Relaxed structures from a DFT study of interstitial H in amorphous InGaZnO4 of low density (5.53 g/cm³)

They can include metastable forms and reference structures, such as a clean host or a free molecule. Learned potentials proposed many of the starting structures, and made any amorphous part.

A periodic cell (Ga24HIn24O96Zn24, charge +1), relaxed in r2SCAN:
169
Lattice="13.1425 0 0 0 13.1425 0 0 0 13.1425" pbc="T T T"
O 3.737 0.037 0.104
Zn 5.327 4.397 0.058
Zn 10.204 6.559 0.144
H 8.748 11.595 0.231
Zn 7.463 2.111 0.255
O 5.391 10.7 0.288
O 11.285 1.154 0.432
O 11.835 7.504 0.436
O 11.144 4.591 0.625
O 3.541 5.105 0.581
Ga 6.477 12.12 0.789
Ga 8.347 9.451 0.949
O 8.146 11.309 1.002
O 6.907 8.352 1.205
In 11.713 9.769 1.158
Zn 2.362 3.597 1.282
In 12.883 5.728 1.314
O 3.991 7.846 1.287
Ga 2.121 8.395 1.32
O 2.877 10.152 1.33
O 0.931 13.057 1.306
O 6.152 5.427 1.46
Ga 5.209 9.248 1.498
Ga 12.313 0.347 1.712
In 9.384 4.128 1.809
O 9.01 6.219 1.772
Zn 3.939 0.621 1.931
Ga 4.454 6.143 1.947
O 9.859 9.227 1.919
O 8.046 2.438 2.082
O 11.75 11.736 2.126
O 3.682 2.465 2.234
Ga 7.189 6.763 2.248
O 0.428 9.407 2.172
O 5.951 13.112 2.266
In 1.598 11.378 2.362
O 0.947 4.268 2.494
O 1.387 7.025 2.595
O 11.901 6.744 3.039
O 12.282 1.598 3.087
O 5.742 9.961 3.12
In 10.007 7.689 3.265
O 3.602 5.178 3.36
O 5.453 6.995 3.402
O 3.352 12.481 3.365
Ga 0.047 8.086 3.507
In 6.938 1.592 3.553
O 10.286 3.97 3.67
Ga 3.916 3.363 3.781
O 7.972 7.523 3.798
Ga 1.602 5.46 3.895
In 5.301 11.789 3.922
O 11.373 9.371 4.119
In 10.509 1.945 4.16
O 0.792 11.763 4.197
In 0.264 2.893 4.258
In 11.905 11.38 4.255
O 5.576 2.999 4.459
Zn 11.409 5.366 4.519
Zn 6.27 8.61 4.473
O 2.338 3.376 4.794
Ga 4.191 6.534 4.782
O 6.152 0.272 4.947
O 0.054 4.863 4.92
O 10.846 13.045 4.89
O 8.623 1.57 4.977
O 2.408 6.459 5.223
In 2.303 12.894 5.172
O 10.333 6.866 5.301
O 0.28 8.181 5.319
Zn 8.389 6.637 5.557
O 4.569 8.224 5.573
O 0.928 1.254 5.812
O 11.697 2.466 5.847
O 5.301 10.894 5.821
Zn 9.136 12.915 5.862
O 3.626 1.297 6.037
Zn 6.112 4.183 5.997
In 11.509 8.515 6.03
O 8.003 11.449 5.975
O 4.993 5.629 6.176
Ga 5.434 1.356 6.258
O 7.993 4.893 6.296
O 7.321 8.133 6.29
Ga 2.284 2.48 6.433
Zn 8.44 2.869 6.389
Zn 1.534 7.41 6.606
In 3.722 9.806 6.606
O 12.339 11.425 6.646
O 2.628 11.561 6.647
In 12.136 0.472 6.663
Zn 8.133 9.742 6.94
Ga 6.467 11.767 6.939
O 6.564 2.588 7.009
In 5.69 7.256 7.277
O 9.991 9.432 7.29
Zn 0.942 10.877 7.378
O 5.602 0.074 7.65
Zn 11.633 3.333 7.561
O 1.945 9.141 7.581
O 10.111 13.064 7.612
O 9.584 3.188 7.946
O 2.16 3.274 8.002
O 11.983 8.069 8.02
Zn 10.841 11.212 8.012
O 4.651 8.752 8.308
In 8.229 4.994 8.397
O 7.014 10.682 8.367
O 1.485 6.704 8.466
O 12.175 1.485 8.559
O 12.442 4.684 8.56
Ga 10.246 8.118 8.649
Zn 1.26 4.809 8.764
O 6.597 6.244 8.819
O 9.844 6.3 8.803
In 9.694 1.401 9.053
O 1.115 11.818 9.068
Ga 0.103 7.624 9.23
Ga 5.928 0.881 9.259
O 5.006 2.52 9.528
In 2.793 8.68 9.536
O 7.699 0.772 9.663
Zn 3.055 2.729 9.658
Ga 11.296 5.453 9.743
In 5.761 9.893 9.741
O 11.308 10.901 9.825
In 2.935 12.299 9.919
Ga 0.074 1.237 10.048
O 9.444 8.892 10.057
O 7.678 3.941 10.163
O 1.97 1.168 10.282
O 0.802 8.961 10.313
O 3.86 10.4 10.319
Zn 5.523 6.731 10.418
O 4.833 13.071 10.423
O 2.206 4.345 10.545
O 12.197 6.85 10.538
Ga 5.932 3.604 10.655
O 3.664 7.226 10.664
In 0.116 10.999 10.734
O 10.419 4.312 10.838
O 6.551 8.368 10.88
O 10.01 1.344 11.088
O 12.752 2.734 11.112
Ga 8.286 8.034 11.243
Ga 10.266 10.229 11.248
Zn 8.35 0.069 11.326
O 5.294 5.118 11.393
O 12.857 13.074 11.358
Ga 8.733 4.627 11.492
Ga 1.033 3.631 11.795
O 1.984 11.645 11.792
O 8.774 6.401 11.934
In 2.661 6.106 12.046
Zn 12.963 7.991 12.041
O 9.559 11.823 11.986
Zn 5.05 0.882 12.115
Zn 11.052 13.068 12.059
O 11.947 10.005 12.238
In 11.011 2.889 12.346
O 5.84 2.684 12.36
O 9.092 9.164 12.455
In 1.654 0.461 12.559
O 6.96 0.287 12.713
O 0.811 5.184 12.734
O 1.594 7.808 12.832
Zn 3.551 11.109 12.813
O 8.816 3.468 12.923
O 1.845 2.473 12.951

A periodic cell (Ga24HIn24O96Zn24, charge +1), relaxed in HSE06:
169
Lattice="13.1425 0 0 0 13.1425 0 0 0 13.1425" pbc="T T T"
Zn 5.336 4.426 0.039
O 3.727 0.052 0.128
Zn 10.211 6.552 0.184
Zn 7.471 2.12 0.275
O 5.386 10.714 0.348
H 8.759 11.607 0.26
O 11.298 1.158 0.422
O 11.868 7.465 0.419
O 11.161 4.563 0.641
O 3.551 5.131 0.562
Ga 6.49 12.126 0.828
Ga 8.377 9.466 0.956
O 8.164 11.318 1.027
In 11.734 9.771 1.145
O 6.95 8.362 1.227
Zn 2.369 3.604 1.255
In 12.89 5.71 1.295
O 4.032 7.877 1.278
Ga 2.166 8.371 1.281
O 0.913 13.041 1.306
O 6.161 5.452 1.446
O 2.789 10.15 1.354
Ga 5.272 9.242 1.527
Ga 12.302 0.351 1.718
In 9.406 4.114 1.818
O 9.028 6.192 1.795
Ga 4.47 6.161 1.931
O 9.905 9.175 1.867
Zn 3.925 0.613 1.963
O 8.056 2.44 2.1
O 11.732 11.741 2.118
O 3.661 2.462 2.233
Ga 7.224 6.755 2.243
O 0.346 9.42 2.249
O 5.949 13.116 2.292
In 1.532 11.366 2.392
O 0.951 4.269 2.475
O 1.431 7.021 2.522
O 11.909 6.773 3.039
O 12.263 1.603 3.091
O 5.765 9.982 3.141
O 3.617 5.188 3.339
In 10.022 7.747 3.317
O 5.457 7.008 3.39
O 3.336 12.459 3.38
Ga 0.137 8.005 3.477
In 6.947 1.602 3.568
O 10.3 3.951 3.67
Ga 3.937 3.375 3.754
O 7.988 7.512 3.793
Ga 1.638 5.38 3.897
In 5.291 11.799 3.943
In 10.507 1.944 4.187
In 11.854 11.382 4.243
O 0.731 11.811 4.198
In 0.25 2.874 4.261
O 11.071 9.494 4.279
O 5.602 3.041 4.401
Zn 11.415 5.369 4.497
Zn 6.285 8.605 4.47
O 2.348 3.418 4.767
Ga 4.179 6.564 4.756
O 6.142 0.289 4.944
O 0.058 4.839 4.894
O 10.84 13.055 4.902
O 8.623 1.579 4.987
O 2.38 6.518 5.143
In 2.278 12.901 5.16
O 10.342 6.853 5.305
O 0.228 8.241 5.272
Zn 8.399 6.629 5.556
O 4.564 8.24 5.553
O 0.94 1.289 5.777
O 5.282 10.919 5.837
O 11.698 2.452 5.861
Zn 9.135 12.911 5.872
O 3.627 1.31 5.998
Zn 6.097 4.197 5.966
In 11.473 8.526 6.039
O 7.986 11.46 5.995
O 4.965 5.641 6.143
Ga 5.424 1.335 6.276
O 7.979 4.894 6.316
O 7.318 8.127 6.282
Ga 2.3 2.501 6.399
Zn 8.411 2.87 6.407
Zn 1.5 7.435 6.558
In 3.722 9.806 6.598
O 2.615 11.545 6.59
In 12.13 0.471 6.666
O 12.346 11.469 6.688
Zn 8.139 9.742 6.933
O 6.527 2.6 6.984
Ga 6.458 11.755 6.963
In 5.686 7.244 7.244
O 9.977 9.429 7.345
Zn 0.955 10.896 7.388
Zn 11.616 3.291 7.597
O 1.953 9.139 7.556
O 10.1 13.075 7.63
O 5.606 0.073 7.668
O 9.56 3.165 7.968
O 2.194 3.287 7.969
O 11.975 8.053 8.001
Zn 10.849 11.221 8.035
O 4.652 8.72 8.278
In 8.223 5.003 8.405
O 1.462 6.697 8.405
O 7.001 10.666 8.376
O 12.209 1.464 8.553
O 12.435 4.663 8.563
Zn 1.258 4.805 8.734
Ga 10.254 8.106 8.668
O 6.576 6.227 8.78
O 9.842 6.289 8.814
In 9.653 1.383 9.063
O 1.153 11.798 9.093
Ga 0.108 7.622 9.199
Ga 5.916 0.863 9.287
O 5.019 2.509 9.547
In 2.791 8.679 9.505
Zn 3.056 2.729 9.638
O 7.685 0.76 9.69
Ga 11.303 5.446 9.741
In 5.753 9.843 9.714
O 11.322 10.902 9.847
In 2.945 12.291 9.964
Ga 0.087 1.226 10.051
O 9.485 8.861 10.095
O 7.687 3.976 10.18
O 3.863 10.392 10.224
O 1.976 1.165 10.279
O 0.809 8.956 10.28
Zn 5.507 6.714 10.383
O 2.193 4.34 10.527
O 12.221 6.84 10.509
O 4.824 13.076 10.454
O 3.64 7.209 10.62
Ga 5.948 3.596 10.661
In 0.13 10.989 10.732
O 10.439 4.328 10.867
O 6.562 8.344 10.852
O 10.01 1.341 11.081
O 12.752 2.716 11.12
Ga 8.291 8.032 11.257
Ga 10.277 10.23 11.259
Zn 8.351 0.057 11.352
O 5.282 5.107 11.368
O 12.877 13.06 11.356
Ga 8.754 4.635 11.511
Ga 1.036 3.619 11.78
O 2.004 11.645 11.811
In 2.662 6.092 12.014
O 8.78 6.407 11.958
Zn 12.976 7.965 12.023
O 9.575 11.823 12.001
Zn 5.057 0.886 12.145
Zn 11.064 13.072 12.05
O 11.961 9.992 12.241
In 11.016 2.882 12.345
O 5.858 2.693 12.371
O 9.057 9.201 12.445
In 1.644 0.455 12.572
O 6.965 0.284 12.745
O 0.833 5.168 12.728
O 1.624 7.805 12.798
O 1.844 2.462 12.935
O 8.835 3.467 12.932
Zn 3.531 11.146 12.918

A periodic cell (Ga24HIn24O96Zn24, charge +1), relaxed in r2SCAN:
169
Lattice="13.1425 0 0 0 13.1425 0 0 0 13.1425" pbc="T T T"
Zn 5.329 4.401 0.044
O 3.739 0.044 0.096
Zn 10.02 6.971 0.101
H 8.75 11.558 0.142
Zn 7.468 2.116 0.259
O 5.387 10.701 0.279
O 11.258 1.062 0.415
O 11.814 7.478 0.419
O 3.542 5.105 0.571
O 11.251 4.326 0.724
Ga 6.482 12.117 0.771
Ga 8.341 9.44 0.934
O 8.149 11.281 0.93
O 6.904 8.346 1.192
In 11.728 9.792 1.17
Zn 2.365 3.597 1.276
In 12.8 5.663 1.283
O 4.001 7.84 1.269
Ga 2.131 8.383 1.321
O 2.885 10.145 1.34
O 0.925 13.043 1.303
O 6.156 5.422 1.454
Ga 5.206 9.249 1.488
Ga 12.306 0.334 1.715
O 9.027 6.25 1.71
In 9.425 4.151 1.777
Zn 3.951 0.625 1.923
Ga 4.459 6.141 1.941
O 9.866 9.199 1.887
O 8.063 2.447 2.079
O 11.751 11.726 2.149
O 3.693 2.468 2.225
Ga 7.197 6.755 2.233
O 0.427 9.403 2.173
O 5.967 13.107 2.251
In 1.606 11.375 2.368
O 0.956 4.274 2.484
O 1.423 7.037 2.603
O 11.91 6.737 3.025
O 12.272 1.609 3.07
O 5.76 9.962 3.104
In 10.021 7.691 3.274
O 3.613 5.178 3.357
O 5.458 6.996 3.396
O 3.36 12.486 3.357
In 6.953 1.602 3.546
Ga 0.07 8.062 3.49
O 10.235 4.003 3.695
Ga 3.92 3.361 3.776
O 7.985 7.497 3.781
Ga 1.607 5.465 3.877
In 5.311 11.791 3.905
In 10.505 1.972 4.149
O 11.336 9.383 4.125
In 0.27 2.898 4.237
O 0.802 11.76 4.202
In 11.911 11.379 4.277
O 5.577 2.996 4.464
Zn 11.409 5.359 4.521
Zn 6.271 8.606 4.457
O 2.341 3.373 4.784
Ga 4.193 6.534 4.779
O 6.155 0.279 4.932
O 0.058 4.867 4.906
O 10.856 13.061 4.884
O 8.628 1.577 4.98
O 2.412 6.444 5.225
In 2.313 12.898 5.17
O 10.34 6.866 5.303
O 0.278 8.186 5.302
Zn 8.395 6.631 5.549
O 4.569 8.228 5.559
O 0.929 1.256 5.801
O 11.701 2.481 5.838
O 5.3 10.9 5.803
O 8.006 11.458 5.95
Zn 9.146 12.922 5.853
O 3.627 1.302 6.032
Zn 6.114 4.187 5.998
In 11.512 8.52 6.024
Ga 5.436 1.368 6.241
O 5.004 5.639 6.177
O 7.992 4.901 6.309
O 7.325 8.143 6.26
Ga 2.283 2.485 6.426
Zn 8.445 2.879 6.389
Zn 1.532 7.41 6.593
In 3.72 9.81 6.59
O 12.34 11.427 6.635
In 12.138 0.483 6.65
O 2.635 11.569 6.651
Zn 8.137 9.752 6.915
Ga 6.469 11.78 6.912
O 6.567 2.592 7.008
In 5.706 7.269 7.267
O 9.989 9.433 7.284
Zn 0.945 10.884 7.373
O 5.603 0.081 7.632
Zn 11.639 3.34 7.557
O 1.941 9.142 7.561
O 10.116 13.057 7.609
O 9.592 3.191 7.945
O 2.164 3.276 7.997
O 11.982 8.075 8.012
Zn 10.847 11.212 8.006
O 4.65 8.754 8.29
O 7.014 10.692 8.341
In 8.235 5.004 8.405
O 12.18 1.484 8.548
O 1.481 6.708 8.459
O 12.445 4.688 8.567
Ga 10.244 8.121 8.641
Zn 1.264 4.811 8.761
O 6.634 6.301 8.832
O 9.852 6.304 8.814
In 9.695 1.4 9.044
O 1.107 11.829 9.06
Ga 5.929 0.884 9.243
Ga 0.098 7.628 9.223
O 5.01 2.52 9.531
In 2.791 8.67 9.513
O 7.701 0.769 9.647
Zn 3.057 2.733 9.658
In 5.741 9.931 9.707
Ga 11.301 5.449 9.758
O 11.329 10.852 9.809
In 2.933 12.307 9.909
Ga 0.078 1.218 10.035
O 9.402 8.913 10.03
O 7.695 3.938 10.159
O 1.976 1.163 10.28
O 0.809 8.957 10.306
O 3.838 10.405 10.279
Zn 5.511 6.742 10.411
O 4.844 13.063 10.41
O 2.199 4.34 10.544
O 12.181 6.872 10.531
O 3.651 7.217 10.649
Ga 5.949 3.601 10.653
In 0.131 10.985 10.728
O 10.445 4.303 10.862
O 6.501 8.419 10.886
O 10.009 1.299 11.08
O 12.755 2.704 11.107
Ga 8.228 8.031 11.172
Ga 10.286 10.183 11.226
Zn 8.343 0.056 11.309
O 12.853 13.051 11.341
O 5.307 5.12 11.378
Ga 8.757 4.624 11.494
Ga 1.016 3.63 11.791
O 1.989 11.646 11.79
O 8.713 6.407 11.874
O 9.531 11.755 11.945
In 2.651 6.105 12.043
Zn 12.971 7.963 12.048
Zn 11.042 13.004 12.036
Zn 5.056 0.882 12.101
O 11.945 9.997 12.243
O 5.845 2.683 12.357
In 11.018 2.825 12.354
O 9.155 9.001 12.479
In 1.648 0.462 12.558
O 6.97 0.287 12.702
O 0.792 5.196 12.712
O 1.602 7.819 12.825
Zn 3.545 11.118 12.824
O 8.818 3.467 12.917
O 1.832 2.474 12.95

A periodic cell (Ga24HIn24O96Zn24, charge +1), relaxed in HSE06:
169
Lattice="13.1425 0 0 0 13.1425 0 0 0 13.1425" pbc="T T T"
Zn 5.336 4.429 0.024
O 3.728 0.056 0.117
Zn 10.02 6.967 0.129
H 8.756 11.563 0.163
Zn 7.471 2.124 0.273
O 5.383 10.712 0.33
O 11.268 1.062 0.406
O 11.833 7.421 0.397
O 3.55 5.132 0.553
O 11.26 4.287 0.736
Ga 6.493 12.121 0.804
Ga 8.371 9.45 0.944
O 8.163 11.285 0.947
Zn 2.368 3.607 1.248
O 6.944 8.355 1.213
In 11.738 9.822 1.166
In 12.788 5.637 1.254
O 4.038 7.87 1.266
Ga 2.171 8.367 1.294
O 0.903 13.024 1.3
O 6.161 5.445 1.44
O 2.808 10.147 1.361
Ga 5.265 9.242 1.512
Ga 12.294 0.343 1.723
O 9.037 6.223 1.723
In 9.439 4.135 1.782
Zn 3.941 0.621 1.95
Ga 4.472 6.158 1.928
O 9.91 9.159 1.853
O 8.062 2.454 2.092
O 3.671 2.469 2.22
Ga 7.226 6.745 2.229
O 0.353 9.418 2.229
O 11.728 11.74 2.157
O 5.964 13.109 2.272
In 1.551 11.367 2.394
O 0.957 4.29 2.457
O 1.474 7.053 2.57
O 11.916 6.763 3.019
O 12.264 1.619 3.077
O 5.78 9.982 3.122
O 3.621 5.189 3.337
In 10.036 7.737 3.316
O 5.463 7.004 3.387
O 3.346 12.469 3.37
Ga 0.132 8.009 3.465
In 6.962 1.615 3.561
Ga 3.932 3.375 3.749
O 10.247 3.988 3.689
O 8.004 7.486 3.774
Ga 1.631 5.432 3.859
In 5.303 11.8 3.923
In 10.513 1.979 4.18
In 0.27 2.892 4.234
O 0.754 11.796 4.202
O 11.098 9.486 4.261
In 11.873 11.385 4.283
O 5.593 3.031 4.41
Zn 11.416 5.362 4.497
Zn 6.284 8.6 4.453
O 2.349 3.39 4.758
Ga 4.184 6.558 4.76
O 6.148 0.294 4.925
O 0.068 4.856 4.871
O 10.856 13.076 4.899
O 8.633 1.589 4.986
O 2.394 6.484 5.173
In 2.293 12.902 5.16
O 10.349 6.855 5.303
O 0.231 8.229 5.265
Zn 8.405 6.623 5.546
O 4.567 8.242 5.541
O 0.94 1.278 5.775
O 5.285 10.922 5.816
O 11.711 2.478 5.85
Zn 9.148 12.924 5.863
O 3.628 1.304 6.009
Zn 6.101 4.195 5.968
In 11.481 8.523 6.034
O 7.996 11.471 5.972
O 4.989 5.65 6.149
Ga 5.43 1.345 6.255
O 7.982 4.903 6.328
O 7.326 8.138 6.252
Ga 2.296 2.495 6.397
Zn 8.421 2.881 6.406
Zn 1.503 7.429 6.555
In 3.723 9.807 6.583
O 2.624 11.549 6.595
In 12.14 0.488 6.652
O 12.349 11.469 6.667
Zn 8.146 9.752 6.907
Ga 6.463 11.766 6.933
O 6.536 2.6 6.981
In 5.706 7.258 7.237
O 9.98 9.431 7.33
Zn 0.96 10.898 7.379
O 1.951 9.139 7.541
O 5.613 0.078 7.647
Zn 11.626 3.303 7.595
O 10.11 13.068 7.627
O 9.573 3.169 7.965
O 2.192 3.287 7.966
O 11.975 8.067 8.002
Zn 10.859 11.221 8.026
O 4.649 8.72 8.264
O 6.999 10.671 8.346
In 8.228 5.016 8.413
O 1.46 6.705 8.415
O 12.215 1.466 8.541
O 12.438 4.673 8.573
Zn 1.263 4.808 8.734
Ga 10.251 8.114 8.662
O 6.614 6.287 8.798
O 9.848 6.298 8.825
In 9.654 1.384 9.051
O 1.142 11.808 9.082
Ga 0.101 7.628 9.203
Ga 5.916 0.868 9.266
O 5.022 2.511 9.543
In 2.787 8.666 9.486
Zn 3.057 2.732 9.636
O 7.686 0.758 9.669
In 5.733 9.88 9.682
Ga 11.306 5.445 9.759
O 11.343 10.852 9.831
In 2.94 12.298 9.949
Ga 0.091 1.206 10.037
O 9.428 8.895 10.06
O 7.703 3.965 10.168
O 3.84 10.397 10.193
O 1.981 1.158 10.276
O 0.816 8.952 10.285
Zn 5.494 6.729 10.382
O 4.832 13.068 10.436
O 2.188 4.333 10.529
O 12.195 6.869 10.509
O 3.627 7.204 10.619
Ga 5.964 3.593 10.655
In 0.145 10.974 10.727
O 10.462 4.318 10.887
O 6.511 8.4 10.867
O 10.007 1.294 11.07
O 12.753 2.684 11.113
Ga 8.233 8.031 11.188
Ga 10.296 10.182 11.238
Zn 8.343 0.044 11.33
O 12.87 13.035 11.338
O 5.3 5.109 11.353
Ga 8.773 4.63 11.507
Ga 1.018 3.615 11.775
O 2.007 11.645 11.806
O 8.715 6.41 11.887
In 2.645 6.094 12.018
Zn 12.978 7.941 12.042
O 9.542 11.751 11.958
Zn 11.053 13.008 12.024
Zn 5.059 0.886 12.126
O 11.956 9.986 12.254
O 5.857 2.691 12.362
In 11.02 2.817 12.351
O 9.146 9.014 12.483
In 1.639 0.454 12.569
O 6.972 0.283 12.728
O 0.806 5.176 12.704
O 1.621 7.809 12.811
O 1.827 2.462 12.936
O 8.83 3.466 12.921
Zn 3.529 11.148 12.914

A periodic cell (Ga24HIn24O96Zn24, charge -1), relaxed in r2SCAN:
169
Lattice="13.1425 0 0 0 13.1425 0 0 0 13.1425" pbc="T T T"
O 3.683 0.06 0.057
Zn 7.689 1.994 0.186
Zn 5.46 4.339 0.173
O 11.221 1.124 0.338
Zn 10.213 7.004 0.313
O 12.062 7.487 0.344
O 5.362 10.73 0.416
O 3.645 5.046 0.649
O 11.37 4.349 0.779
Ga 6.602 12.073 0.907
Ga 8.43 9.666 1.01
In 11.779 9.796 1.039
Ga 2.388 8.266 1.054
O 4.215 7.812 1.186
O 7.08 8.351 1.191
O 2.641 10.091 1.165
Zn 2.409 3.584 1.338
O 0.83 13.017 1.271
In 12.932 5.669 1.366
O 6.248 5.431 1.546
Ga 5.413 9.207 1.496
Ga 12.197 0.308 1.636
O 9.99 8.837 1.582
O 8.022 11.269 1.646
In 9.543 4.069 1.822
O 9.175 6.156 1.815
Zn 3.923 0.552 1.898
Ga 4.529 6.121 2.029
O 11.539 11.751 2.04
O 8.206 2.309 2.095
Ga 7.393 6.745 2.153
O 5.882 0.021 2.27
O 3.635 2.382 2.314
O 1.457 7.187 2.268
In 1.521 11.338 2.337
O 0.075 9.636 2.534
O 0.986 4.274 2.554
O 12.161 1.577 3.018
O 11.993 6.75 3.085
O 5.631 9.849 3.2
O 3.319 12.37 3.305
O 3.643 5.096 3.409
In 10.055 7.75 3.36
Ga 0.253 8.007 3.427
In 6.955 1.543 3.515
O 5.362 6.995 3.5
O 10.291 3.935 3.75
Ga 3.958 3.292 3.832
O 7.987 7.459 3.775
In 5.317 11.746 3.878
In 10.401 1.863 4.132
Ga 1.647 5.128 4.113
In 11.831 11.297 4.103
O 0.662 11.945 4.105
In 0.112 2.747 4.322
O 10.772 9.541 4.335
O 5.618 2.96 4.51
Zn 6.233 8.53 4.506
Zn 11.411 5.352 4.56
O 2.337 3.409 4.836
Ga 4.12 6.537 4.829
O 6.135 0.241 4.921
O 10.808 12.973 4.869
O 8.562 1.519 5.026
O 0.007 4.703 5.021
O 2.276 6.561 5.044
In 2.271 12.872 5.088
O 0.217 8.318 5.232
O 10.335 6.832 5.33
Zn 8.37 6.589 5.557
O 4.46 8.2 5.694
O 0.911 1.256 5.768
O 11.601 2.343 5.844
O 5.21 10.941 5.805
Zn 9.121 12.812 5.84
O 3.602 1.299 5.923
O 7.929 11.402 5.877
In 11.451 8.585 6.03
Zn 6.055 4.211 6.108
Ga 5.417 1.348 6.195
O 4.873 5.621 6.249
O 7.968 4.85 6.323
O 7.246 8.078 6.25
Ga 2.256 2.432 6.444
Zn 8.387 2.825 6.425
Zn 1.47 7.482 6.53
In 12.091 0.362 6.629
O 12.31 11.353 6.639
O 2.513 11.538 6.56
In 3.695 9.854 6.675
Zn 8.088 9.705 6.887
Ga 6.431 11.761 6.902
O 6.496 2.566 7.059
In 5.597 7.311 7.347
O 9.913 9.384 7.356
Zn 0.896 10.849 7.411
O 5.551 0.084 7.621
Zn 11.553 3.16 7.611
O 1.931 9.122 7.635
O 10.055 13.001 7.635
O 9.502 3.097 8.01
O 2.19 3.232 8.009
O 11.997 8.027 7.956
Zn 10.804 11.172 8.009
O 1.413 6.619 8.278
O 7.008 10.667 8.274
In 8.271 4.974 8.43
O 4.708 8.947 8.386
O 12.284 1.414 8.463
O 12.414 4.548 8.517
Zn 1.225 4.772 8.687
O 6.584 6.173 8.74
Ga 10.298 8.113 8.696
O 9.889 6.278 8.787
In 9.531 1.256 9.136
Ga 0.21 7.713 9.124
O 1.189 11.78 9.079
Ga 5.856 0.999 9.186
O 5.043 2.668 9.546
O 11.492 10.551 9.645
Zn 3.084 2.721 9.687
Ga 11.361 5.44 9.685
In 2.906 8.779 9.653
O 7.567 0.791 9.751
In 5.896 10.079 9.906
Ga 0.069 1.27 10.024
In 2.931 12.33 9.999
O 9.517 8.791 10.155
O 1.971 1.197 10.311
O 7.716 4.151 10.32
O 3.738 7.058 10.338
O 0.903 8.956 10.292
O 4.765 0.095 10.395
Zn 5.627 6.689 10.364
O 12.363 6.799 10.403
O 2.256 4.337 10.54
O 3.919 10.451 10.544
In 0.128 10.978 10.74
Ga 5.996 3.64 10.753
O 6.556 8.316 10.839
O 10.17 1.619 10.993
O 12.816 2.82 11.037
O 10.518 4.562 11.017
Ga 10.279 10.304 11.1
H 6.783 11.187 11.097
O 9.595 12.007 11.137
Zn 7.772 12.511 11.1
O 12.814 13.105 11.288
Ga 8.257 8.176 11.374
O 5.24 5.14 11.497
Ga 8.827 4.817 11.636
Ga 1.05 3.698 11.808
O 1.928 11.67 11.817
Zn 10.904 0.027 11.888
In 3.016 5.927 11.902
Zn 0.175 7.331 12.002
O 8.789 6.588 12.148
Zn 5.117 0.848 12.173
O 11.822 10.333 12.235
In 11.102 2.944 12.321
O 5.95 2.674 12.413
O 8.92 9.56 12.395
O 2 7.725 12.516
In 1.584 0.489 12.56
O 0.857 5.301 12.688
O 6.988 0.216 12.763
Zn 3.563 11.076 12.76
O 1.774 2.521 13.007
O 8.849 3.555 12.983
